Relaxed structures from a DFT study of W on Mo's site in free-standing monolayer 2H-MoTe2

They can include metastable forms and reference structures, such as a clean host or a free molecule. Learned potentials proposed many of the starting structures, and made any amorphous part.

A slab (Mo35Te72W, charge +2), relaxed in r2SCAN+rVV10:
108
Lattice="21.2375 0 0 -10.6187 18.3922 0 0 0 20" pbc="T T F"
Te 0.002 2.041 8.204
Te 3.543 2.046 8.199
Te 7.087 2.043 8.2
Te 10.621 2.039 8.201
Te 14.159 2.044 8.201
Te 17.702 2.043 8.201
Te -1.769 5.109 8.2
Te 1.776 5.108 8.2
Te 5.312 5.105 8.202
Te 8.851 5.11 8.2
Te 12.395 5.108 8.202
Te 15.93 5.104 8.202
Te -3.534 8.172 8.202
Te 0.002 8.169 8.203
Te 3.541 8.175 8.2
Te 7.085 8.174 8.201
Te 10.621 8.169 8.201
Te 14.16 8.175 8.201
Te -5.307 11.235 8.201
Te -1.769 11.24 8.201
Te 1.776 11.239 8.202
Te 5.312 11.235 8.201
Te 8.851 11.239 8.201
Te 12.395 11.237 8.201
Te -7.079 14.305 8.203
Te -3.534 14.304 8.201
Te 0.002 14.3 8.201
Te 3.542 14.306 8.201
Te 7.087 14.304 8.203
Te 10.621 14.297 8.199
Te -8.84 17.368 8.2
Te -5.307 17.368 8.201
Te -1.769 17.371 8.201
Te 1.776 17.37 8.202
Te 5.311 17.367 8.2
Te 8.848 17.37 8.202
Mo 3.548 0.006 10
Mo 7.077 0.001 10
Mo 14.167 0.003 10
Mo 17.692 0.001 10
Mo -1.768 3.07 10
Mo 1.773 3.067 10
Mo 5.316 3.058 9.999
Mo 8.856 3.068 10
Mo 12.386 3.064 10
Mo 15.932 3.058 10
Mo 0.004 6.12 10
Mo 3.545 6.134 10
Mo 7.079 6.131 10
Mo 10.624 6.124 10
Mo 14.166 6.134 10
Mo 17.697 6.129 10.001
Mo -5.304 9.189 10
Mo -1.764 9.199 10
Mo 1.769 9.195 10
Mo 5.314 9.189 9.999
Mo 8.857 9.198 10
Mo 12.386 9.194 10
Mo -7.073 12.263 10
Mo -3.542 12.261 10
Mo 0.004 12.255 10
Mo 3.547 12.264 10
Mo 7.077 12.259 10
Mo 10.624 12.254 10
Mo -5.304 15.321 10
Mo -1.764 15.329 10
Mo 1.768 15.326 10
Mo 5.315 15.322 10
Mo 8.86 15.325 10
Mo 12.383 15.324 10
W -10.612 18.383 10
Mo 0.005 18.386 10
Te 0.002 2.041 11.796
Te 3.544 2.046 11.8
Te 7.087 2.043 11.799
Te 10.621 2.039 11.799
Te 14.159 2.044 11.8
Te 17.702 2.043 11.8
Te -1.769 5.109 11.801
Te 1.777 5.108 11.8
Te 5.312 5.105 11.797
Te 8.851 5.11 11.799
Te 12.395 5.108 11.798
Te 15.93 5.104 11.799
Te -3.533 8.173 11.799
Te 0.002 8.169 11.797
Te 3.541 8.175 11.799
Te 7.085 8.174 11.798
Te 10.621 8.169 11.799
Te 14.16 8.175 11.799
Te -5.307 11.235 11.799
Te -1.769 11.24 11.799
Te 1.776 11.239 11.798
Te 5.312 11.235 11.799
Te 8.85 11.239 11.799
Te 12.395 11.237 11.799
Te -7.079 14.306 11.797
Te -3.534 14.304 11.799
Te 0.002 14.301 11.799
Te 3.542 14.306 11.799
Te 7.087 14.304 11.797
Te 10.622 14.297 11.801
Te -8.84 17.368 11.799
Te -5.307 17.368 11.798
Te -1.769 17.371 11.798
Te 1.776 17.369 11.798
Te 5.311 17.367 11.8
Te 8.849 17.37 11.798

A slab (Mo35Te72W, charge +2, net moment 2 μB), relaxed in r2SCAN+rVV10:
108
Lattice="21.2375 0 0 -10.6187 18.3922 0 0 0 20" pbc="T T F"
Te 0.001 2.047 8.202
Te 3.543 2.046 8.199
Te 7.081 2.045 8.201
Te 10.62 2.044 8.201
Te 14.158 2.045 8.201
Te 17.696 2.046 8.199
Te -1.77 5.11 8.201
Te 1.772 5.11 8.201
Te 5.311 5.111 8.201
Te 8.85 5.11 8.202
Te 12.389 5.11 8.201
Te 15.928 5.111 8.202
Te -3.539 8.175 8.201
Te 0.001 8.175 8.202
Te 3.541 8.175 8.202
Te 7.08 8.176 8.201
Te 10.619 8.175 8.201
Te 14.159 8.176 8.201
Te -5.309 11.241 8.201
Te -1.769 11.241 8.202
Te 1.771 11.241 8.202
Te 5.31 11.241 8.202
Te 8.849 11.24 8.202
Te 12.389 11.24 8.202
Te -7.079 14.305 8.201
Te -3.539 14.306 8.202
Te 0.001 14.306 8.202
Te 3.541 14.306 8.202
Te 7.08 14.305 8.202
Te 10.619 14.303 8.199
Te -8.846 17.37 8.202
Te -5.308 17.372 8.2
Te -1.769 17.372 8.202
Te 1.771 17.371 8.202
Te 5.31 17.373 8.202
Te 8.847 17.37 8.202
W 0 0.001 10
Mo 3.544 0.005 9.999
Mo 7.079 0.001 10
Mo 10.619 0.001 10
Mo 14.159 0.002 10
Mo 17.696 0.005 10
Mo 1.776 3.068 10
Mo 5.311 3.067 10
Mo 8.85 3.066 10
Mo 12.389 3.067 10
Mo 15.928 3.066 10
Mo 19.463 3.068 10
Mo -3.538 6.132 10
Mo 0.001 6.13 10
Mo 3.54 6.131 10
Mo 7.079 6.133 10
Mo 10.62 6.132 10
Mo 14.158 6.132 10
Mo -5.308 9.197 10
Mo -1.77 9.197 10
Mo 1.771 9.197 10
Mo 5.31 9.197 10.001
Mo 8.85 9.196 10.001
Mo 12.389 9.197 10
Mo -7.078 12.262 10
Mo -3.54 12.262 10
Mo 0.001 12.263 10
Mo 3.541 12.263 10.001
Mo 7.08 12.262 10.001
Mo 10.619 12.262 10
Mo -5.31 15.329 10
Mo -1.769 15.328 10
Mo 1.771 15.328 10.001
Mo 5.311 15.328 10.001
Mo 8.852 15.324 10
Mo 12.387 15.323 10
Te 0.001 2.047 11.797
Te 3.543 2.046 11.8
Te 7.08 2.045 11.799
Te 10.619 2.045 11.799
Te 14.158 2.045 11.799
Te 17.696 2.046 11.8
Te -1.77 5.11 11.799
Te 1.771 5.109 11.799
Te 5.311 5.11 11.799
Te 8.85 5.11 11.798
Te 12.389 5.11 11.8
Te 15.928 5.111 11.798
Te -3.539 8.175 11.799
Te 0 8.174 11.798
Te 3.541 8.175 11.799
Te 7.08 8.175 11.8
Te 10.62 8.175 11.8
Te 14.159 8.176 11.799
Te -5.309 11.241 11.799
Te -1.769 11.241 11.799
Te 1.77 11.241 11.799
Te 5.31 11.241 11.8
Te 8.85 11.24 11.799
Te 12.389 11.24 11.799
Te -7.079 14.306 11.799
Te -3.54 14.306 11.798
Te 0 14.306 11.799
Te 3.541 14.307 11.8
Te 7.081 14.306 11.799
Te 10.619 14.304 11.801
Te -8.846 17.37 11.797
Te -5.309 17.373 11.799
Te -1.77 17.372 11.799
Te 1.771 17.372 11.799
Te 5.31 17.373 11.799
Te 8.848 17.371 11.798

A slab (Mo35Te72W, charge +1, net moment 1 μB), relaxed in r2SCAN+rVV10:
108
Lattice="21.2375 0 0 -10.6187 18.3922 0 0 0 20" pbc="T T F"
Te 0.002 2.043 8.207
Te 3.543 2.045 8.202
Te 7.083 2.043 8.203
Te 10.62 2.04 8.204
Te 14.158 2.043 8.204
Te 17.699 2.044 8.204
Te -1.77 5.108 8.204
Te 1.774 5.108 8.203
Te 5.312 5.106 8.204
Te 8.85 5.108 8.204
Te 12.392 5.107 8.205
Te 15.93 5.106 8.206
Te -3.536 8.172 8.205
Te 0.002 8.17 8.205
Te 3.541 8.173 8.203
Te 7.083 8.173 8.202
Te 10.622 8.17 8.203
Te 14.16 8.173 8.204
Te -5.307 11.235 8.204
Te -1.769 11.238 8.204
Te 1.773 11.238 8.203
Te 5.312 11.236 8.202
Te 8.851 11.238 8.202
Te 12.393 11.237 8.203
Te -7.079 14.303 8.204
Te -3.537 14.303 8.203
Te 0.001 14.301 8.202
Te 3.541 14.305 8.202
Te 7.084 14.304 8.202
Te 10.621 14.299 8.201
Te -8.844 17.369 8.203
Te -5.308 17.368 8.204
Te -1.77 17.369 8.203
Te 1.773 17.369 8.203
Te 5.311 17.369 8.202
Te 8.848 17.37 8.203
Mo 3.546 0.003 10
Mo 7.078 0 10
Mo 14.163 0 10
Mo 17.694 0.002 10
Mo -1.771 3.067 10.001
Mo 1.775 3.067 10.001
Mo 5.314 3.061 10
Mo 8.853 3.065 10
Mo 12.387 3.064 10.001
Mo 15.928 3.06 10.002
Mo -3.539 6.129 10.002
Mo 0.003 6.123 10.001
Mo 3.543 6.131 10
Mo 7.08 6.131 10
Mo 10.621 6.126 10.001
Mo 14.162 6.131 10.002
Mo -5.307 9.191 10.001
Mo -1.766 9.195 10.001
Mo 1.771 9.195 10
Mo 5.313 9.192 9.999
Mo 8.854 9.196 9.999
Mo 12.389 9.194 10
Mo -7.075 12.261 10
Mo -3.54 12.261 10
Mo 0.002 12.257 9.999
Mo 3.545 12.262 9.998
Mo 7.08 12.26 9.998
Mo 10.622 12.256 9.999
Mo -5.308 15.323 10
Mo -1.766 15.326 9.999
Mo 1.77 15.325 9.998
Mo 5.313 15.324 9.998
Mo 8.856 15.324 9.998
Mo 12.386 15.323 9.999
W -10.616 18.386 10
Mo 0.002 18.387 10
Te 0.002 2.042 11.795
Te 3.543 2.044 11.798
Te 7.083 2.042 11.797
Te 10.62 2.039 11.797
Te 14.157 2.042 11.798
Te 17.699 2.043 11.799
Te -1.769 5.107 11.799
Te 1.775 5.108 11.798
Te 5.312 5.107 11.796
Te 8.85 5.108 11.797
Te 12.391 5.107 11.797
Te 15.929 5.105 11.798
Te -3.536 8.173 11.798
Te 0.003 8.17 11.796
Te 3.542 8.174 11.796
Te 7.083 8.174 11.796
Te 10.62 8.171 11.797
Te 14.159 8.173 11.798
Te -5.307 11.236 11.797
Te -1.769 11.239 11.797
Te 1.774 11.239 11.795
Te 5.312 11.237 11.794
Te 8.85 11.238 11.795
Te 12.392 11.238 11.796
Te -7.08 14.304 11.796
Te -3.537 14.304 11.796
Te 0.002 14.301 11.795
Te 3.541 14.304 11.794
Te 7.084 14.304 11.794
Te 10.621 14.299 11.797
Te -8.844 17.368 11.796
Te -5.308 17.368 11.796
Te -1.77 17.369 11.796
Te 1.773 17.368 11.795
Te 5.311 17.367 11.796
Te 8.848 17.368 11.796

A slab (Mo35Te72W), relaxed in r2SCAN+rVV10:
108
Lattice="21.2375 0 0 -10.6187 18.3922 0 0 0 20" pbc="T T F"
Te 0 2.045 8.207
Te 3.542 2.045 8.205
Te 7.08 2.044 8.205
Te 10.619 2.044 8.206
Te 14.158 2.044 8.205
Te 17.696 2.045 8.204
Te -1.77 5.108 8.205
Te 1.771 5.108 8.205
Te 5.31 5.11 8.206
Te 8.849 5.11 8.206
Te 12.389 5.109 8.206
Te 15.928 5.109 8.205
Te -3.54 8.174 8.205
Te 0 8.173 8.206
Te 3.54 8.174 8.205
Te 7.079 8.175 8.205
Te 10.619 8.175 8.206
Te 14.158 8.175 8.205
Te -5.31 11.24 8.207
Te -1.77 11.239 8.205
Te 1.769 11.239 8.205
Te 5.309 11.24 8.206
Te 8.848 11.239 8.205
Te 12.388 11.239 8.205
Te -7.08 14.305 8.205
Te -3.541 14.306 8.206
Te -0.001 14.305 8.206
Te 3.54 14.305 8.205
Te 7.08 14.305 8.205
Te 10.619 14.302 8.205
Te -8.847 17.369 8.206
Te -5.31 17.372 8.206
Te -1.77 17.371 8.206
Te 1.77 17.371 8.206
Te 5.309 17.371 8.205
Te 8.847 17.369 8.206
W -0.001 -0.001 10
Mo 3.542 0.003 10
Mo 7.079 0.001 10
Mo 10.618 0 10
Mo 14.158 0.001 10
Mo 17.695 0.003 10
Mo 1.774 3.066 10
Mo 5.311 3.066 10
Mo 8.849 3.066 10
Mo 12.389 3.066 10
Mo 15.926 3.066 10
Mo 19.464 3.066 10
Mo -3.539 6.13 10
Mo 0 6.128 10
Mo 3.539 6.13 10
Mo 7.08 6.132 10
Mo 10.619 6.131 10
Mo 14.158 6.132 10
Mo -5.31 9.195 10
Mo -1.77 9.196 10
Mo 1.77 9.196 10
Mo 5.309 9.196 10
Mo 8.848 9.197 10
Mo 12.39 9.196 10
Mo -7.081 12.263 10
Mo -3.539 12.262 10
Mo -0.001 12.261 10
Mo 3.539 12.262 10
Mo 7.08 12.262 10
Mo 10.618 12.259 10
Mo -5.311 15.327 10
Mo -1.771 15.328 10
Mo 1.77 15.327 10
Mo 5.309 15.327 10
Mo 8.849 15.324 10
Mo 12.388 15.323 10
Te 0 2.045 11.793
Te 3.542 2.045 11.796
Te 7.08 2.044 11.795
Te 10.619 2.044 11.794
Te 14.158 2.044 11.795
Te 17.696 2.045 11.795
Te -1.771 5.108 11.795
Te 1.77 5.108 11.795
Te 5.31 5.11 11.794
Te 8.849 5.11 11.795
Te 12.389 5.109 11.794
Te 15.928 5.109 11.794
Te -3.54 8.174 11.794
Te 0 8.173 11.793
Te 3.539 8.174 11.794
Te 7.079 8.175 11.795
Te 10.619 8.175 11.794
Te 14.159 8.174 11.795
Te -5.31 11.24 11.794
Te -1.77 11.239 11.795
Te 1.769 11.24 11.794
Te 5.309 11.24 11.794
Te 8.848 11.239 11.795
Te 12.388 11.239 11.795
Te -7.08 14.305 11.796
Te -3.54 14.305 11.795
Te -0.001 14.305 11.794
Te 3.54 14.305 11.794
Te 7.079 14.305 11.795
Te 10.618 14.303 11.795
Te -8.847 17.369 11.794
Te -5.31 17.372 11.794
Te -1.77 17.371 11.795
Te 1.77 17.371 11.794
Te 5.309 17.371 11.794
Te 8.847 17.369 11.794

A slab (Mo35Te72W), relaxed in HSE06:
108
Lattice="21.0747 0 0 -10.5374 18.2512 0 0 0 20" pbc="T T F"
Te 0 2.034 8.213
Te 3.514 2.028 8.212
Te 7.025 2.028 8.211
Te 10.537 2.028 8.211
Te 14.049 2.028 8.211
Te 17.56 2.03 8.211
Te -1.757 5.07 8.211
Te 1.757 5.069 8.211
Te 5.269 5.069 8.211
Te 8.781 5.069 8.211
Te 12.294 5.07 8.211
Te 15.806 5.07 8.212
Te -3.513 8.111 8.212
Te 0 8.111 8.212
Te 3.512 8.111 8.21
Te 7.025 8.111 8.21
Te 10.538 8.111 8.211
Te 14.05 8.112 8.211
Te -5.269 11.153 8.212
Te -1.757 11.153 8.211
Te 1.756 11.153 8.211
Te 5.269 11.153 8.21
Te 8.781 11.153 8.209
Te 12.294 11.153 8.211
Te -7.025 14.194 8.211
Te -3.513 14.196 8.213
Te -0.001 14.196 8.212
Te 3.512 14.196 8.21
Te 7.025 14.194 8.209
Te 10.538 14.194 8.211
Te -8.776 17.234 8.21
Te -5.269 17.238 8.214
Te -1.757 17.237 8.212
Te 1.756 17.237 8.211
Te 5.268 17.238 8.211
Te 8.777 17.235 8.209
W 0 -0.002 10.001
Mo 3.515 0.003 10.001
Mo 7.026 0.001 10
Mo 10.537 0 9.999
Mo 14.049 0.001 9.998
Mo 17.559 0.002 9.999
Mo 1.761 3.045 10
Mo 5.27 3.042 9.999
Mo 8.781 3.042 9.998
Mo 12.293 3.042 9.998
Mo 15.804 3.042 9.999
Mo 19.314 3.045 10
Mo -3.512 6.084 9.999
Mo 0 6.082 9.999
Mo 3.512 6.084 9.998
Mo 7.025 6.084 9.998
Mo 10.537 6.083 9.998
Mo 14.05 6.085 9.999
Mo -5.269 9.125 9.999
Mo -1.757 9.126 9.999
Mo 1.757 9.125 9.998
Mo 5.269 9.125 9.997
Mo 8.78 9.126 9.997
Mo 12.295 9.125 9.998
Mo -7.025 12.168 9.999
Mo -3.512 12.167 9.999
Mo 0 12.167 9.998
Mo 3.512 12.168 9.997
Mo 7.026 12.167 9.997
Mo 10.537 12.165 9.997
Mo -8.78 15.205 9.999
Mo -5.27 15.209 10
Mo -1.757 15.21 9.999
Mo 1.757 15.209 9.998
Mo 5.269 15.209 9.997
Mo 8.781 15.205 9.998
Te 0 2.034 11.788
Te 3.515 2.03 11.788
Te 7.026 2.028 11.787
Te 10.537 2.028 11.785
Te 14.049 2.028 11.786
Te 17.56 2.029 11.787
Te -1.757 5.07 11.787
Te 1.757 5.071 11.787
Te 5.269 5.071 11.785
Te 8.781 5.07 11.785
Te 12.293 5.07 11.785
Te 15.805 5.07 11.786
Te -3.513 8.112 11.786
Te 0 8.111 11.785
Te 3.513 8.112 11.785
Te 7.025 8.112 11.785
Te 10.537 8.112 11.784
Te 14.05 8.112 11.786
Te -5.269 11.153 11.785
Te -1.756 11.153 11.786
Te 1.757 11.153 11.785
Te 5.269 11.153 11.784
Te 8.781 11.153 11.785
Te 12.293 11.153 11.785
Te -7.026 14.194 11.788
Te -3.513 14.195 11.786
Te 0 14.195 11.785
Te 3.513 14.195 11.785
Te 7.025 14.194 11.784
Te 10.536 14.193 11.784
Te -8.775 17.233 11.791
Te -5.268 17.238 11.787
Te -1.756 17.237 11.786
Te 1.756 17.237 11.785
Te 5.268 17.237 11.785
Te 8.774 17.233 11.789

A slab (Mo35Te72W, charge -1, net moment 1 μB), relaxed in r2SCAN+rVV10:
108
Lattice="21.2375 0 0 -10.6187 18.3922 0 0 0 20" pbc="T T F"
Te 0.002 2.045 8.208
Te 3.545 2.044 8.207
Te 7.083 2.044 8.209
Te 10.622 2.044 8.207
Te 14.161 2.045 8.208
Te 17.698 2.045 8.208
Te -1.768 5.108 8.208
Te 1.772 5.107 8.209
Te 5.312 5.109 8.207
Te 8.851 5.11 8.209
Te 12.39 5.11 8.209
Te 15.929 5.11 8.207
Te -3.537 8.174 8.209
Te 0.003 8.173 8.208
Te 3.543 8.173 8.209
Te 7.081 8.175 8.209
Te 10.621 8.175 8.207
Te 14.161 8.175 8.208
Te -5.306 11.24 8.207
Te -1.766 11.24 8.209
Te 1.774 11.239 8.209
Te 5.313 11.239 8.208
Te 8.852 11.239 8.209
Te 12.392 11.239 8.209
Te -7.076 14.305 8.208
Te -3.536 14.306 8.209
Te 0.004 14.305 8.208
Te 3.544 14.305 8.209
Te 7.083 14.305 8.209
Te 10.622 14.302 8.206
Te -8.844 17.369 8.21
Te -5.306 17.371 8.207
Te -1.766 17.371 8.209
Te 1.773 17.371 8.21
Te 5.313 17.372 8.207
Te 8.85 17.369 8.21
W 0.004 0 10
Mo 3.547 0.003 10
Mo 7.081 0 10
Mo 10.622 0.002 10
Mo 14.163 0.001 10
Mo 17.697 0.003 10
Mo -1.77 3.066 10
Mo 1.776 3.064 10
Mo 5.313 3.067 10
Mo 8.853 3.066 10
Mo 12.39 3.065 10
Mo 15.929 3.068 10
Mo -3.538 6.129 10
Mo 0.002 6.13 10
Mo 3.542 6.129 10
Mo 7.081 6.131 10
Mo 10.621 6.132 10
Mo 14.161 6.132 10
Mo -5.307 9.197 10
Mo -1.765 9.196 10
Mo 1.772 9.194 10
Mo 5.312 9.197 10
Mo 8.852 9.196 10
Mo 12.391 9.195 10
Mo -7.075 12.262 10
Mo -3.536 12.261 10
Mo 0.004 12.262 10
Mo 3.544 12.261 10
Mo 7.082 12.261 10
Mo 10.621 12.261 10
Mo -8.848 15.321 10
Mo -5.307 15.329 9.999
Mo -1.765 15.327 10
Mo 1.773 15.326 10
Mo 5.313 15.329 10
Mo 8.856 15.322 10
Te 0.002 2.045 11.792
Te 3.545 2.044 11.793
Te 7.083 2.044 11.791
Te 10.621 2.044 11.793
Te 14.16 2.045 11.792
Te 17.698 2.046 11.792
Te -1.769 5.108 11.792
Te 1.772 5.107 11.791
Te 5.312 5.108 11.792
Te 8.851 5.11 11.791
Te 12.391 5.11 11.791
Te 15.929 5.11 11.793
Te -3.537 8.174 11.79
Te 0.003 8.173 11.792
Te 3.543 8.173 11.791
Te 7.081 8.174 11.791
Te 10.621 8.175 11.792
Te 14.161 8.175 11.792
Te -5.306 11.24 11.792
Te -1.766 11.24 11.791
Te 1.773 11.239 11.791
Te 5.313 11.239 11.792
Te 8.852 11.239 11.792
Te 12.392 11.239 11.791
Te -7.076 14.305 11.791
Te -3.536 14.306 11.79
Te 0.004 14.305 11.792
Te 3.544 14.305 11.791
Te 7.083 14.305 11.791
Te 10.623 14.302 11.794
Te -8.844 17.369 11.79
Te -5.306 17.371 11.792
Te -1.766 17.371 11.791
Te 1.773 17.371 11.79
Te 5.313 17.372 11.793
Te 8.85 17.37 11.791

A slab (Mo35Te72W, charge -1, net moment 1 μB), relaxed in r2SCAN+rVV10:
108
Lattice="21.2375 0 0 -10.6187 18.3922 0 0 0 20" pbc="T T F"
Te -0.003 2.043 8.208
Te 3.539 2.043 8.206
Te 7.079 2.042 8.205
Te 10.618 2.042 8.207
Te 14.157 2.042 8.207
Te 17.695 2.042 8.207
Te -1.772 5.106 8.205
Te 1.77 5.107 8.205
Te 5.308 5.108 8.207
Te 8.847 5.107 8.205
Te 12.386 5.108 8.205
Te 15.926 5.108 8.205
Te -3.541 8.173 8.204
Te 0 8.172 8.209
Te 3.539 8.173 8.208
Te 7.077 8.174 8.208
Te 10.616 8.174 8.207
Te 14.156 8.173 8.204
Te -5.311 11.239 8.206
Te -1.77 11.238 8.206
Te 1.771 11.239 8.209
Te 5.309 11.24 8.212
Te 8.847 11.238 8.209
Te 12.387 11.238 8.206
Te -7.082 14.303 8.206
Te -3.541 14.304 8.207
Te 0.001 14.304 8.209
Te 3.542 14.305 8.212
Te 7.08 14.304 8.21
Te 10.617 14.302 8.21
Te -8.849 17.368 8.207
Te -5.311 17.37 8.206
Te -1.77 17.369 8.206
Te 1.77 17.369 8.208
Te 5.309 17.37 8.21
Te 8.846 17.367 8.21
Mo 3.54 -0.001 9.998
Mo 7.078 -0.002 9.997
Mo 14.157 0 10.001
Mo 17.696 0.001 10.001
Mo 1.769 3.066 9.998
Mo 5.31 3.064 9.997
Mo 8.847 3.064 9.997
Mo 12.388 3.065 9.997
Mo 15.925 3.065 9.998
Mo 19.463 3.066 9.998
Mo -3.541 6.13 9.996
Mo -0.001 6.124 9.998
Mo 3.537 6.129 9.998
Mo 7.079 6.129 9.998
Mo 10.617 6.128 9.997
Mo 14.155 6.13 9.996
Mo -1.773 9.194 9.997
Mo 1.771 9.195 9.999
Mo 5.308 9.194 10.001
Mo 8.847 9.195 10
Mo 12.388 9.195 9.997
Mo 15.927 9.194 9.996
Mo -3.54 12.259 9.997
Mo 0 12.259 9.999
Mo 3.539 12.261 10.002
Mo 7.08 12.262 10.003
Mo 10.618 12.256 10
Mo 14.156 12.26 9.997
Mo -8.849 15.325 9.999
Mo -5.313 15.326 9.997
Mo -1.771 15.327 9.998
Mo 1.77 15.327 10.001
Mo 5.313 15.328 10.004
Mo 8.848 15.323 10.003
W -10.619 18.39 10
Mo -0.001 18.39 9.999
Te -0.002 2.045 11.79
Te 3.54 2.043 11.789
Te 7.079 2.042 11.789
Te 10.617 2.043 11.788
Te 14.156 2.044 11.791
Te 17.694 2.045 11.792
Te -1.773 5.108 11.79
Te 1.769 5.106 11.791
Te 5.308 5.107 11.789
Te 8.848 5.107 11.789
Te 12.387 5.108 11.789
Te 15.925 5.11 11.788
Te -3.542 8.173 11.788
Te -0.002 8.171 11.787
Te 3.538 8.171 11.791
Te 7.078 8.172 11.791
Te 10.618 8.172 11.788
Te 14.157 8.173 11.788
Te -5.311 11.238 11.788
Te -1.772 11.237 11.789
Te 1.769 11.238 11.792
Te 5.309 11.238 11.793
Te 8.849 11.236 11.793
Te 12.389 11.237 11.791
Te -7.08 14.303 11.791
Te -3.541 14.304 11.788
Te -0.001 14.304 11.79
Te 3.54 14.305 11.793
Te 7.08 14.304 11.796
Te 10.62 14.301 11.792
Te -8.847 17.369 11.792
Te -5.311 17.37 11.789
Te -1.772 17.369 11.79
Te 1.768 17.371 11.792
Te 5.308 17.372 11.794
Te 8.847 17.369 11.793

A slab (Mo35Te72W, charge -1, net moment 1 μB), relaxed in r2SCAN+rVV10:
108
Lattice="21.2375 0 0 -10.6187 18.3922 0 0 0 20" pbc="T T F"
Te -0.005 2.043 8.213
Te 3.535 2.042 8.211
Te 7.072 2.041 8.208
Te 10.612 2.04 8.208
Te 14.151 2.042 8.209
Te 17.69 2.043 8.209
Te -1.776 5.104 8.213
Te 1.764 5.104 8.21
Te 5.303 5.105 8.21
Te 8.841 5.106 8.209
Te 12.381 5.105 8.208
Te 15.922 5.106 8.211
Te -3.546 8.169 8.21
Te -0.007 8.167 8.211
Te 3.532 8.169 8.209
Te 7.071 8.17 8.206
Te 10.612 8.17 8.207
Te 14.152 8.171 8.209
Te -5.316 11.237 8.208
Te -1.777 11.235 8.209
Te 1.762 11.234 8.206
Te 5.302 11.235 8.205
Te 8.842 11.236 8.204
Te 12.382 11.236 8.205
Te -7.088 14.304 8.207
Te -3.548 14.303 8.207
Te -0.007 14.301 8.207
Te 3.533 14.302 8.206
Te 7.073 14.302 8.203
Te 10.611 14.301 8.205
Te -8.855 17.368 8.208
Te -5.317 17.37 8.207
Te -1.778 17.368 8.207
Te 1.763 17.368 8.205
Te 5.303 17.37 8.206
Te 8.841 17.369 8.209
Mo 17.688 0 10
Mo 1.766 3.065 10.004
Mo 5.306 3.063 10.002
Mo 8.841 3.062 10
Mo 12.381 3.063 10
Mo 15.92 3.062 10.002
Mo 19.459 3.06 10.004
Mo -0.006 6.123 10.004
Mo 3.533 6.125 10.002
Mo 7.072 6.129 10
Mo 10.612 6.127 9.999
Mo 14.15 6.127 10.001
Mo 17.692 6.127 10.003
Mo -1.778 9.192 10.001
Mo 1.763 9.192 10
Mo 5.303 9.192 9.998
Mo 8.841 9.193 9.997
Mo 12.381 9.194 9.998
Mo 15.922 9.193 10
Mo -3.547 12.259 9.999
Mo -0.006 12.257 9.998
Mo 3.532 12.257 9.996
Mo 7.072 12.259 9.995
Mo 10.612 12.256 9.996
Mo 14.15 12.259 9.997
Mo -5.318 15.327 9.998
Mo -1.777 15.324 9.998
Mo 1.764 15.325 9.997
Mo 5.306 15.324 9.996
Mo 8.84 15.321 9.997
Mo 12.379 15.322 9.998
Mo -7.085 18.389 10.001
Mo -3.548 18.39 10
Mo -0.006 18.388 9.998
Mo 3.532 18.389 9.999
W 10.613 18.388 10.002
Te -0.005 2.041 11.795
Te 3.536 2.04 11.794
Te 7.074 2.039 11.793
Te 10.612 2.039 11.79
Te 14.15 2.04 11.791
Te 17.688 2.04 11.795
Te -1.777 5.104 11.795
Te 1.765 5.105 11.797
Te 5.305 5.106 11.793
Te 8.842 5.106 11.791
Te 12.38 5.106 11.792
Te 15.92 5.106 11.793
Te -3.547 8.172 11.794
Te -0.006 8.171 11.793
Te 3.534 8.172 11.791
Te 7.072 8.172 11.791
Te 10.611 8.172 11.789
Te 14.15 8.173 11.791
Te -5.317 11.238 11.79
Te -1.777 11.238 11.79
Te 1.764 11.237 11.79
Te 5.303 11.237 11.787
Te 8.841 11.237 11.787
Te 12.38 11.237 11.789
Te -7.088 14.303 11.789
Te -3.548 14.303 11.789
Te -0.006 14.302 11.788
Te 3.534 14.302 11.787
Te 7.072 14.3 11.789
Te 10.61 14.299 11.788
Te -8.854 17.364 11.793
Te -5.316 17.368 11.792
Te -1.777 17.367 11.79
Te 1.763 17.366 11.79
Te 5.302 17.367 11.79
Te 8.839 17.365 11.79
